Computed properties of Sr3Ca3As4Bi2 (P-62m)

Sr3Ca3As4Bi2 was derived from Ca3As2P (P-62m; itself a constructed crystal) by replacing 50% of the Ca by Sr in an ordered pattern, then replacing P by Bi.

Structure relaxed by r2SCAN in the program VASP. Also run on that structure: the hybrid HSE06 (VASP). Relaxed separately: PBEsol (VASP) and the machine-learned potential PET-OMAD-S+D3(BJ).

Computing times, on virtual CPUs of a shared Intel Xeon server
Method | k-points | One run
r2SCAN (VASP) | 4×4×4 | not given
r2SCAN (GPAW) | 4×4×4 | 13 min on 8 CPUs
PBEsol (VASP) | 4×4×4 | not given
SCAN (VASP) | 4×4×4 | not given
MS-B86bl (VASP) | 4×4×4 | not given
HSE06 (VASP) | 2×2×2 | not given
r2SCANh (VASP) | 2×2×2 | not given
PET-OMAD-S+D3(BJ) | n/a | under 1 s on 1 CPU
One run is the wall time to compute the 12-atom cell from scratch, at fixed geometry with those k-points, plus any analysis of its bands, orbitals and charges, which differs between methods.

Spin-orbit coupling is left out of the properties listed below, though the crystal holds Bi.

The crystal is hexagonal (P-62m). Its primitive cell in extended XYZ format, in Å:
12
Lattice="8.269 0 0 -4.1345 7.1612 0 0 0 6.4094" pbc="T T T"
Bi 0 0 1.704
Bi 0 0 4.705
Ca 2.795 0 0
Ca 2.737 4.741 0
Ca -1.398 2.421 0
Sr 5.217 0 3.205
Sr 1.526 2.644 3.205
Sr -2.608 4.518 3.205
As 0 4.774 1.282
As 0 4.774 5.128
As 4.135 2.387 1.282
As 4.135 2.387 5.128

At 0 K, PET-OMAD-S+D3(BJ) finds no imaginary vibration in a supercell of 24 atoms.

Method | Band gap (eV) | Formation energy (eV/atom) | Volume per atom (Å³) | Bulk modulus (GPa)
r2SCAN | 0.00 | −1.162 | 31.63 | n/a
HSE06 | 0.18 | n/a | n/a | n/a
PBEsol | 0.00 | −0.969 | 30.59 | n/a
PET-OMAD-S+D3(BJ) | n/a | −1.016 | 29.01 | 44

It has no band gap in r2SCAN.